Relaxed structures from a DFT study of W at the coincidence interface of Mo(110) with Ta-terminated WC-type TaN(0001)

They can include metastable forms and reference structures, such as a clean host or a free molecule. Learned potentials proposed many of the starting structures, and made any amorphous part.

A periodic cell (Mo89N42Ta56W), relaxed in r2SCAN with the first 43 atoms held:
188
Lattice="0 7.7175 0 -13.6428 0 0 -0.8689 -1.413 24.5561" pbc="T T T"
Mo -1.758 2.197 0.004
N -2.921 0.584 20.647
N -0.978 2.755 20.648
N -3.889 3.339 20.65
N -1.952 5.534 20.647
N -7.773 -1.166 20.66
N -10.701 -0.664 20.681
N -13.643 -0.034 20.654
N -5.828 1.098 20.654
N -8.746 1.564 20.668
N -11.68 2.104 20.679
N -6.8 3.826 20.656
N -9.723 4.302 20.677
N -12.662 4.89 20.669
N -4.857 6.083 20.653
Ta -3.247 -0.994 22.13
Ta -6.16 -0.54 22.134
Ta -9.056 -0.163 22.14
Ta -11.999 0.39 22.127
Ta -1.297 1.133 22.113
Ta -4.219 1.757 22.135
Ta -7.124 2.152 22.134
Ta -10.029 2.562 22.143
Ta -12.984 3.204 22.12
Ta -2.275 3.939 22.121
Ta -5.192 4.478 22.135
Ta -8.088 4.849 22.136
Ta -11.01 5.319 22.138
Ta -13.963 6.031 22.116
Mo -5.319 0.777 24.472
Mo -13.533 0.854 24.507
Mo -8.064 0.914 24.455
Mo -10.793 0.975 24.521
Mo -3.522 3.332 24.538
Mo -14.448 3.413 24.513
Mo -6.231 3.389 24.458
Mo -11.696 3.512 24.545
Mo -8.98 3.528 24.464
Mo -4.416 5.9 24.501
Mo -12.614 6.034 24.532
Mo -7.147 6.01 24.453
Mo -1.721 5.962 24.546
Mo -9.89 6.125 24.488
Mo -8.101 1.011 2.146
Mo -5.386 0.981 2.137
Mo -6.291 3.565 2.133
Mo -7.196 6.148 2.136
Mo -13.562 0.984 2.216
Mo -10.834 1.014 2.183
Mo -2.659 0.964 2.179
Mo -3.572 3.54 2.167
Mo -0.827 3.545 2.202
Mo -11.747 3.579 2.201
Mo -9.008 3.587 2.159
Mo -12.656 6.141 2.216
Mo -4.481 6.119 2.151
Mo -1.741 6.111 2.188
Mo -9.919 6.16 2.17
Mo -12.65 2.278 4.409
Mo -9.918 2.286 4.403
Mo -7.203 2.282 4.385
Mo -4.484 2.27 4.382
Mo -1.752 2.272 4.404
Mo -5.392 4.847 4.382
Mo -2.663 4.841 4.395
Mo -13.567 4.85 4.409
Mo -10.824 4.855 4.407
Mo -8.106 4.857 4.391
Mo -11.735 7.424 4.408
Mo -9.012 7.432 4.397
Mo -6.299 7.423 4.382
Mo -3.574 7.411 4.388
Mo -0.84 7.422 4.41
Mo -13.558 0.99 6.626
Mo -10.829 1 6.644
Mo -8.11 0.992 6.646
Mo -5.392 0.981 6.632
Mo -2.668 0.988 6.621
Mo -11.736 3.57 6.637
Mo -9.014 3.569 6.649
Mo -6.297 3.556 6.642
Mo -3.575 3.558 6.619
Mo -0.833 3.562 6.623
Mo -12.645 6.138 6.63
Mo -9.921 6.144 6.648
Mo -7.203 6.134 6.645
Mo -4.484 6.126 6.624
Mo -1.752 6.134 6.622
Mo -3.566 -0.326 8.842
Mo -0.836 -0.298 8.812
Mo -12.658 2.298 8.847
Mo -1.74 2.263 8.817
Mo -2.652 4.824 8.832
Mo -13.571 4.861 8.826
Mo -11.741 -0.271 8.863
Mo -9.011 -0.282 8.896
Mo -6.294 -0.311 8.88
W -4.48 2.248 8.852
Mo -9.917 2.297 8.886
Mo -7.202 2.269 8.893
Mo -5.39 4.826 8.865
Mo -10.826 4.872 8.874
Mo -8.106 4.855 8.899
Mo -2.672 0.931 11.028
Mo -3.569 3.469 11.035
Mo -12.65 6.196 11.042
Mo -5.365 0.88 11.099
Mo -13.57 1.002 11.066
Mo -8.098 1.002 11.134
Mo -10.84 1.107 11.09
Mo -6.267 3.482 11.121
Mo -9.016 3.623 11.131
Mo -0.84 3.551 11.085
Mo -11.741 3.665 11.057
Mo -4.467 6.021 11.063
Mo -7.182 6.098 11.131
Mo -1.756 6.108 11.065
Mo -9.931 6.234 11.118
Ta -11.005 5.317 13.45
Ta -6.167 -0.502 13.459
Ta -9.06 -0.132 13.456
Ta -11.991 0.367 13.457
Ta -1.299 1.098 13.474
Ta -4.224 1.771 13.458
Ta -7.132 2.192 13.46
Ta -10.029 2.581 13.452
Ta -12.98 3.165 13.469
Ta -2.275 3.915 13.477
Ta -5.197 4.506 13.458
Ta -8.095 4.885 13.459
Ta -13.963 5.987 13.472
Ta -3.253 6.715 13.466
N -10.699 -0.662 14.914
N -13.639 -0.054 14.927
N -2.926 0.581 14.944
N -5.83 1.112 14.941
N -8.747 1.579 14.932
N -11.677 2.095 14.91
N -0.977 2.74 14.94
N -3.894 3.343 14.945
N -6.801 3.842 14.94
N -9.721 4.312 14.923
N -12.657 4.871 14.915
N -1.953 5.526 14.944
N -4.861 6.092 14.943
N -7.774 6.568 14.938
Ta -12.008 0.478 16.348
Ta -10.059 2.68 16.35
Ta -11.034 5.434 16.348
Ta -6.163 -0.565 16.355
Ta -9.084 -0.065 16.352
Ta -1.292 1.081 16.354
Ta -4.216 1.657 16.355
Ta -7.136 2.174 16.355
Ta -12.982 3.248 16.35
Ta -2.267 3.852 16.357
Ta -5.19 4.408 16.355
Ta -8.11 4.912 16.354
Ta -13.958 6.023 16.352
Ta -3.242 6.617 16.356
N -10.708 -0.623 17.796
N -13.632 -0.04 17.793
N -2.915 0.549 17.795
N -5.835 1.085 17.798
N -8.758 1.593 17.798
N -11.682 2.139 17.795
N -0.964 2.732 17.794
N -3.889 3.307 17.797
N -6.809 3.827 17.798
N -9.733 4.34 17.797
N -12.657 4.906 17.794
N -1.939 5.503 17.795
N -4.862 6.058 17.797
N -7.783 6.568 17.798
Ta -3.241 -1.1 19.237
Ta -6.162 -0.572 19.24
Ta -9.084 -0.07 19.244
Ta -12.008 0.483 19.24
Ta -1.291 1.085 19.234
Ta -4.215 1.655 19.238
Ta -7.135 2.167 19.241
Ta -10.059 2.678 19.245
Ta -12.983 3.255 19.239
Ta -2.267 3.855 19.236
Ta -5.189 4.403 19.239
Ta -8.11 4.905 19.242
Ta -11.034 5.435 19.244
Ta -13.959 6.029 19.236

A periodic cell (Mo89N42Ta56W), relaxed in r2SCAN with the first 43 atoms held:
188
Lattice="0 7.7175 0 -13.6428 0 0 -0.8689 -1.413 24.5561" pbc="T T T"
Mo -1.758 2.197 0.004
N -2.921 0.584 20.647
N -0.978 2.755 20.648
N -3.889 3.339 20.65
N -1.952 5.534 20.647
N -7.773 -1.166 20.66
N -10.701 -0.664 20.681
N -13.643 -0.034 20.654
N -5.828 1.098 20.654
N -8.746 1.564 20.668
N -11.68 2.104 20.679
N -6.8 3.826 20.656
N -9.723 4.302 20.677
N -12.662 4.89 20.669
N -4.857 6.083 20.653
Ta -3.247 -0.994 22.13
Ta -6.16 -0.54 22.134
Ta -9.056 -0.163 22.14
Ta -11.999 0.39 22.127
Ta -1.297 1.133 22.113
Ta -4.219 1.757 22.135
Ta -7.124 2.152 22.134
Ta -10.029 2.562 22.143
Ta -12.984 3.204 22.12
Ta -2.275 3.939 22.121
Ta -5.192 4.478 22.135
Ta -8.088 4.849 22.136
Ta -11.01 5.319 22.138
Ta -13.963 6.031 22.116
Mo -5.319 0.777 24.472
Mo -13.533 0.854 24.507
Mo -8.064 0.914 24.455
Mo -10.793 0.975 24.521
Mo -3.522 3.332 24.538
Mo -14.448 3.413 24.513
Mo -6.231 3.389 24.458
Mo -11.696 3.512 24.545
Mo -8.98 3.528 24.464
Mo -4.416 5.9 24.501
Mo -12.614 6.034 24.532
Mo -7.147 6.01 24.453
Mo -1.721 5.962 24.546
Mo -9.89 6.125 24.488
Mo -8.102 1.011 2.146
Mo -5.386 0.982 2.138
Mo -6.292 3.565 2.132
Mo -7.196 6.149 2.137
Mo -13.562 0.985 2.216
Mo -10.834 1.014 2.183
Mo -2.659 0.965 2.179
Mo -3.572 3.54 2.167
Mo -0.827 3.545 2.202
Mo -11.747 3.58 2.201
Mo -9.008 3.587 2.159
Mo -12.656 6.142 2.216
Mo -4.48 6.119 2.151
Mo -1.742 6.111 2.188
Mo -9.919 6.161 2.17
Mo -12.65 2.279 4.409
Mo -9.918 2.286 4.403
Mo -7.204 2.282 4.384
Mo -4.484 2.27 4.383
Mo -1.753 2.274 4.405
Mo -5.392 4.848 4.381
Mo -2.663 4.841 4.396
Mo -13.567 4.851 4.409
Mo -10.825 4.855 4.407
Mo -8.107 4.858 4.39
Mo -11.735 7.425 4.408
Mo -9.011 7.432 4.398
Mo -6.299 7.424 4.383
Mo -3.573 7.413 4.388
Mo -0.84 7.422 4.409
Mo -13.559 0.991 6.626
Mo -10.829 1.001 6.644
Mo -8.109 0.994 6.647
Mo -5.392 0.982 6.632
Mo -2.666 0.989 6.619
Mo -11.737 3.571 6.637
Mo -9.016 3.569 6.648
Mo -6.299 3.558 6.639
Mo -3.578 3.559 6.622
Mo -0.834 3.563 6.624
Mo -12.645 6.139 6.629
Mo -9.921 6.146 6.648
Mo -7.202 6.134 6.646
Mo -4.483 6.128 6.624
Mo -1.751 6.136 6.621
Mo -3.567 -0.324 8.843
Mo -0.837 -0.295 8.812
Mo -12.659 2.299 8.847
Mo -1.742 2.264 8.817
Mo -2.651 4.828 8.831
Mo -13.571 4.862 8.826
Mo -11.742 -0.27 8.863
Mo -9.011 -0.279 8.896
Mo -6.296 -0.31 8.881
Mo -4.48 2.248 8.85
Mo -9.917 2.298 8.886
Mo -7.199 2.273 8.894
W -5.39 4.827 8.865
Mo -10.827 4.873 8.874
Mo -8.108 4.855 8.898
Mo -2.67 0.932 11.03
Mo -3.575 3.472 11.029
Mo -12.65 6.198 11.042
Mo -5.364 0.883 11.099
Mo -13.571 1.005 11.065
Mo -8.098 1.003 11.133
Mo -10.841 1.108 11.091
Mo -6.272 3.484 11.121
Mo -9.017 3.624 11.132
Mo -0.843 3.552 11.083
Mo -11.743 3.667 11.057
Mo -4.465 6.024 11.066
Mo -7.181 6.099 11.13
Mo -1.754 6.11 11.066
Mo -9.932 6.236 11.118
Ta -11.005 5.316 13.45
Ta -6.167 -0.502 13.459
Ta -9.059 -0.132 13.455
Ta -11.99 0.366 13.457
Ta -1.298 1.096 13.476
Ta -4.224 1.769 13.459
Ta -7.132 2.192 13.461
Ta -10.029 2.581 13.452
Ta -12.98 3.164 13.468
Ta -2.276 3.913 13.475
Ta -5.196 4.507 13.457
Ta -8.095 4.886 13.459
Ta -13.962 5.986 13.472
Ta -3.252 6.714 13.467
N -10.698 -0.663 14.914
N -13.638 -0.055 14.927
N -2.926 0.581 14.944
N -5.83 1.112 14.941
N -8.746 1.578 14.932
N -11.677 2.094 14.91
N -0.976 2.739 14.939
N -3.893 3.342 14.945
N -6.801 3.842 14.94
N -9.721 4.312 14.923
N -12.656 4.87 14.915
N -1.953 5.525 14.943
N -4.861 6.092 14.943
N -7.773 6.568 14.938
Ta -12.008 0.478 16.348
Ta -10.058 2.68 16.35
Ta -11.033 5.433 16.348
Ta -6.163 -0.566 16.355
Ta -9.084 -0.065 16.352
Ta -1.291 1.08 16.354
Ta -4.216 1.657 16.355
Ta -7.136 2.174 16.355
Ta -12.982 3.248 16.35
Ta -2.267 3.851 16.356
Ta -5.19 4.408 16.355
Ta -8.11 4.912 16.354
Ta -13.958 6.022 16.351
Ta -3.242 6.617 16.356
N -10.707 -0.623 17.796
N -13.632 -0.041 17.793
N -2.915 0.549 17.796
N -5.835 1.085 17.798
N -8.758 1.593 17.798
N -11.682 2.138 17.795
N -0.964 2.732 17.794
N -3.889 3.307 17.797
N -6.809 3.827 17.798
N -9.733 4.34 17.797
N -12.657 4.906 17.794
N -1.939 5.502 17.795
N -4.862 6.058 17.797
N -7.783 6.568 17.798
Ta -3.241 -1.1 19.237
Ta -6.162 -0.572 19.24
Ta -9.084 -0.071 19.244
Ta -12.008 0.482 19.24
Ta -1.291 1.085 19.234
Ta -4.215 1.655 19.238
Ta -7.135 2.167 19.241
Ta -10.059 2.678 19.245
Ta -12.983 3.254 19.239
Ta -2.267 3.854 19.235
Ta -5.189 4.403 19.239
Ta -8.11 4.905 19.242
Ta -11.034 5.435 19.244
Ta -13.958 6.029 19.236

A periodic cell (Mo89N42Ta56W), relaxed in r2SCAN with the first 43 atoms held:
188
Lattice="0 7.7175 0 -13.6428 0 0 -0.8689 -1.413 24.5561" pbc="T T T"
Mo -1.758 2.197 0.004
N -2.921 0.584 20.647
N -0.978 2.755 20.648
N -3.889 3.339 20.65
N -1.952 5.534 20.647
N -7.773 -1.166 20.66
N -10.701 -0.664 20.681
N -13.643 -0.034 20.654
N -5.828 1.098 20.654
N -8.746 1.564 20.668
N -11.68 2.104 20.679
N -6.8 3.826 20.656
N -9.723 4.302 20.677
N -12.662 4.89 20.669
N -4.857 6.083 20.653
Ta -3.247 -0.994 22.13
Ta -6.16 -0.54 22.134
Ta -9.056 -0.163 22.14
Ta -11.999 0.39 22.127
Ta -1.297 1.133 22.113
Ta -4.219 1.757 22.135
Ta -7.124 2.152 22.134
Ta -10.029 2.562 22.143
Ta -12.984 3.204 22.12
Ta -2.275 3.939 22.121
Ta -5.192 4.478 22.135
Ta -8.088 4.849 22.136
Ta -11.01 5.319 22.138
Ta -13.963 6.031 22.116
Mo -5.319 0.777 24.472
Mo -13.533 0.854 24.507
Mo -8.064 0.914 24.455
Mo -10.793 0.975 24.521
Mo -3.522 3.332 24.538
Mo -14.448 3.413 24.513
Mo -6.231 3.389 24.458
Mo -11.696 3.512 24.545
Mo -8.98 3.528 24.464
Mo -4.416 5.9 24.501
Mo -12.614 6.034 24.532
Mo -7.147 6.01 24.453
Mo -1.721 5.962 24.546
Mo -9.89 6.125 24.488
Mo -8.101 1.01 2.146
Mo -5.386 0.981 2.138
Mo -6.291 3.564 2.133
Mo -7.196 6.148 2.137
Mo -13.562 0.983 2.216
Mo -10.834 1.013 2.183
Mo -2.658 0.964 2.179
Mo -3.572 3.54 2.167
Mo -0.827 3.545 2.202
Mo -11.747 3.579 2.201
Mo -9.008 3.586 2.159
Mo -12.656 6.141 2.216
Mo -4.481 6.118 2.151
Mo -1.741 6.11 2.188
Mo -9.919 6.16 2.17
Mo -12.649 2.278 4.408
Mo -9.917 2.285 4.403
Mo -7.203 2.281 4.386
Mo -4.484 2.269 4.384
Mo -1.752 2.272 4.403
Mo -13.567 4.849 4.41
Mo -5.393 4.845 4.381
Mo -2.663 4.839 4.396
Mo -10.824 4.854 4.407
Mo -8.107 4.856 4.39
Mo -11.735 7.423 4.408
Mo -9.011 7.431 4.397
Mo -6.299 7.423 4.383
Mo -3.573 7.411 4.387
Mo -0.839 7.42 4.409
Mo -13.558 0.989 6.625
Mo -10.828 0.999 6.644
Mo -8.108 0.992 6.648
Mo -5.39 0.979 6.635
Mo -2.665 0.987 6.617
Mo -11.736 3.568 6.637
Mo -9.014 3.567 6.649
Mo -6.297 3.556 6.641
Mo -3.576 3.555 6.619
Mo -0.833 3.56 6.624
Mo -12.645 6.136 6.629
Mo -9.921 6.143 6.648
Mo -7.204 6.132 6.644
Mo -4.485 6.124 6.624
Mo -1.753 6.133 6.623
W -3.566 -0.327 8.844
Mo -0.833 -0.299 8.812
Mo -12.658 2.296 8.846
Mo -1.742 2.259 8.817
Mo -2.651 4.822 8.831
Mo -13.57 4.857 8.826
Mo -11.74 -0.273 8.863
Mo -9.011 -0.283 8.896
Mo -6.296 -0.314 8.88
Mo -4.48 2.248 8.852
Mo -9.916 2.295 8.886
Mo -7.2 2.269 8.895
Mo -5.388 4.825 8.865
Mo -10.825 4.871 8.874
Mo -8.105 4.852 8.899
Mo -2.667 0.927 11.033
Mo -3.571 3.465 11.032
Mo -12.649 6.193 11.043
Mo -5.361 0.878 11.098
Mo -13.568 1 11.067
Mo -8.098 1.002 11.133
Mo -10.839 1.105 11.09
Mo -6.269 3.481 11.122
Mo -0.842 3.549 11.084
Mo -9.015 3.622 11.131
Mo -11.742 3.663 11.057
Mo -4.468 6.016 11.063
Mo -7.182 6.097 11.131
Mo -1.758 6.106 11.062
Mo -9.931 6.234 11.118
Ta -6.168 -0.503 13.459
Ta -9.06 -0.132 13.456
Ta -11.991 0.368 13.457
Ta -1.298 1.1 13.477
Ta -4.226 1.771 13.459
Ta -7.132 2.191 13.46
Ta -10.03 2.581 13.451
Ta -12.981 3.167 13.469
Ta -2.277 3.916 13.475
Ta -5.197 4.507 13.457
Ta -8.096 4.885 13.459
Ta -11.006 5.317 13.45
Ta -13.964 5.989 13.471
Ta -3.253 6.718 13.465
N -10.699 -0.662 14.914
N -13.639 -0.053 14.927
N -2.926 0.582 14.944
N -5.83 1.112 14.941
N -8.747 1.579 14.932
N -11.677 2.096 14.91
N -0.977 2.741 14.94
N -3.894 3.344 14.945
N -6.802 3.842 14.94
N -9.722 4.312 14.923
N -12.657 4.872 14.915
N -1.953 5.526 14.943
N -4.862 6.093 14.942
N -7.774 6.568 14.938
Ta -12.008 0.479 16.348
Ta -10.059 2.681 16.35
Ta -11.034 5.434 16.348
Ta -6.163 -0.565 16.355
Ta -9.084 -0.065 16.352
Ta -1.292 1.081 16.354
Ta -4.216 1.658 16.355
Ta -7.136 2.174 16.355
Ta -12.983 3.249 16.35
Ta -2.267 3.853 16.356
Ta -5.19 4.408 16.355
Ta -8.11 4.912 16.354
Ta -13.958 6.024 16.351
Ta -3.243 6.618 16.355
N -10.708 -0.623 17.796
N -13.632 -0.04 17.793
N -2.915 0.55 17.796
N -5.835 1.086 17.798
N -8.758 1.593 17.798
N -11.682 2.139 17.795
N -0.964 2.733 17.795
N -3.889 3.307 17.797
N -6.809 3.827 17.798
N -9.733 4.341 17.797
N -12.657 4.906 17.794
N -1.94 5.503 17.795
N -4.862 6.058 17.797
N -7.783 6.568 17.798
Ta -3.242 -1.1 19.237
Ta -6.162 -0.572 19.24
Ta -9.084 -0.07 19.244
Ta -12.008 0.483 19.241
Ta -1.292 1.086 19.234
Ta -4.215 1.655 19.238
Ta -7.136 2.167 19.241
Ta -10.059 2.678 19.245
Ta -12.983 3.255 19.239
Ta -2.267 3.855 19.236
Ta -5.189 4.404 19.239
Ta -8.11 4.905 19.242
Ta -11.034 5.435 19.244
Ta -13.959 6.03 19.236

A periodic cell (Mo89N42Ta56W), relaxed in r2SCAN with the first 43 atoms held:
188
Lattice="0 7.7175 0 -13.6428 0 0 -0.8689 -1.413 24.5561" pbc="T T T"
Mo -1.758 2.197 0.004
N -2.921 0.584 20.647
N -0.978 2.755 20.648
N -3.889 3.339 20.65
N -1.952 5.534 20.647
N -7.773 -1.166 20.66
N -10.701 -0.664 20.681
N -13.643 -0.034 20.654
N -5.828 1.098 20.654
N -8.746 1.564 20.668
N -11.68 2.104 20.679
N -6.8 3.826 20.656
N -9.723 4.302 20.677
N -12.662 4.89 20.669
N -4.857 6.083 20.653
Ta -3.247 -0.994 22.13
Ta -6.16 -0.54 22.134
Ta -9.056 -0.163 22.14
Ta -11.999 0.39 22.127
Ta -1.297 1.133 22.113
Ta -4.219 1.757 22.135
Ta -7.124 2.152 22.134
Ta -10.029 2.562 22.143
Ta -12.984 3.204 22.12
Ta -2.275 3.939 22.121
Ta -5.192 4.478 22.135
Ta -8.088 4.849 22.136
Ta -11.01 5.319 22.138
Ta -13.963 6.031 22.116
Mo -5.319 0.777 24.472
Mo -13.533 0.854 24.507
Mo -8.064 0.914 24.455
Mo -10.793 0.975 24.521
Mo -3.522 3.332 24.538
Mo -14.448 3.413 24.513
Mo -6.231 3.389 24.458
Mo -11.696 3.512 24.545
Mo -8.98 3.528 24.464
Mo -4.416 5.9 24.501
Mo -12.614 6.034 24.532
Mo -7.147 6.01 24.453
Mo -1.721 5.962 24.546
Mo -9.89 6.125 24.488
Mo -8.101 1.011 2.146
Mo -5.386 0.982 2.138
Mo -6.291 3.566 2.132
Mo -7.196 6.149 2.137
Mo -13.562 0.984 2.216
Mo -10.834 1.014 2.183
Mo -2.659 0.965 2.179
Mo -3.572 3.541 2.167
Mo -0.827 3.546 2.202
Mo -11.747 3.58 2.2
Mo -9.008 3.587 2.159
Mo -12.656 6.142 2.216
Mo -4.481 6.119 2.151
Mo -1.742 6.111 2.188
Mo -9.919 6.161 2.17
Mo -12.65 2.279 4.408
Mo -9.917 2.287 4.403
Mo -7.203 2.284 4.386
Mo -4.484 2.271 4.384
Mo -1.752 2.274 4.404
Mo -5.392 4.848 4.383
Mo -2.663 4.842 4.396
Mo -13.567 4.852 4.409
Mo -10.824 4.856 4.406
Mo -8.106 4.859 4.39
Mo -11.735 7.426 4.408
Mo -9.011 7.434 4.396
Mo -6.299 7.425 4.383
Mo -3.573 7.413 4.388
Mo -0.839 7.423 4.41
Mo -13.559 0.992 6.625
Mo -10.828 1.003 6.642
Mo -8.108 0.995 6.647
Mo -5.391 0.984 6.634
Mo -2.666 0.99 6.619
Mo -11.737 3.571 6.635
Mo -6.297 3.559 6.641
Mo -3.576 3.559 6.62
Mo -0.835 3.563 6.623
Mo -12.644 6.139 6.631
Mo -9.919 6.147 6.646
Mo -7.201 6.137 6.644
Mo -4.483 6.128 6.626
Mo -1.752 6.136 6.622
Mo -9.015 3.572 6.65
Mo -3.567 -0.322 8.843
Mo -0.837 -0.293 8.812
Mo -12.658 2.302 8.847
Mo -1.743 2.265 8.816
Mo -2.653 4.828 8.831
Mo -13.574 4.863 8.826
Mo -11.742 -0.267 8.861
Mo -9.011 -0.281 8.895
Mo -6.294 -0.31 8.88
Mo -9.916 2.298 8.886
Mo -7.199 2.27 8.894
Mo -4.48 2.251 8.851
Mo -5.388 4.828 8.865
W -10.826 4.876 8.875
Mo -8.102 4.856 8.899
Mo -2.671 0.931 11.03
Mo -3.574 3.47 11.03
Mo -12.649 6.197 11.04
Mo -5.364 0.884 11.098
Mo -13.572 1.004 11.065
Mo -8.097 1.005 11.133
Mo -10.842 1.11 11.092
Mo -6.269 3.485 11.121
Mo -9.016 3.626 11.13
Mo -0.846 3.552 11.085
Mo -11.746 3.668 11.061
Mo -4.468 6.023 11.061
Mo -7.181 6.101 11.131
Mo -1.757 6.109 11.065
Mo -9.931 6.238 11.118
Ta -6.167 -0.502 13.459
Ta -9.059 -0.132 13.456
Ta -11.991 0.364 13.457
Ta -1.299 1.095 13.475
Ta -4.224 1.768 13.459
Ta -7.132 2.192 13.46
Ta -10.029 2.58 13.452
Ta -12.981 3.16 13.469
Ta -2.276 3.912 13.476
Ta -5.196 4.506 13.457
Ta -8.095 4.885 13.459
Ta -11.005 5.314 13.45
Ta -13.962 5.984 13.471
Ta -3.252 6.713 13.466
N -10.698 -0.663 14.914
N -13.639 -0.056 14.927
N -2.926 0.58 14.944
N -5.83 1.112 14.941
N -8.746 1.578 14.932
N -11.676 2.093 14.91
N -0.976 2.738 14.94
N -3.894 3.342 14.945
N -6.801 3.841 14.94
N -9.721 4.311 14.923
N -12.656 4.869 14.915
N -1.953 5.524 14.943
N -4.861 6.091 14.943
N -7.773 6.568 14.938
Ta -12.008 0.477 16.348
Ta -10.058 2.68 16.35
Ta -11.033 5.433 16.348
Ta -6.163 -0.566 16.355
Ta -9.084 -0.066 16.352
Ta -1.291 1.079 16.354
Ta -4.216 1.656 16.355
Ta -7.136 2.174 16.355
Ta -12.982 3.247 16.35
Ta -2.267 3.851 16.356
Ta -5.19 4.407 16.355
Ta -8.11 4.912 16.354
Ta -13.958 6.022 16.351
Ta -3.242 6.616 16.356
N -10.707 -0.624 17.796
N -13.632 -0.041 17.793
N -2.915 0.548 17.796
N -5.835 1.085 17.798
N -8.758 1.593 17.798
N -11.682 2.138 17.795
N -0.964 2.732 17.795
N -3.889 3.306 17.797
N -6.809 3.827 17.798
N -9.733 4.34 17.797
N -12.657 4.905 17.794
N -1.939 5.502 17.795
N -4.862 6.057 17.797
N -7.783 6.567 17.798
Ta -3.241 -1.101 19.237
Ta -6.162 -0.572 19.24
Ta -9.084 -0.071 19.244
Ta -12.008 0.482 19.241
Ta -1.291 1.085 19.234
Ta -4.215 1.655 19.238
Ta -7.135 2.167 19.241
Ta -10.059 2.678 19.245
Ta -12.983 3.254 19.239
Ta -2.267 3.854 19.236
Ta -5.189 4.403 19.239
Ta -8.11 4.905 19.242
Ta -11.034 5.434 19.244
Ta -13.958 6.029 19.236
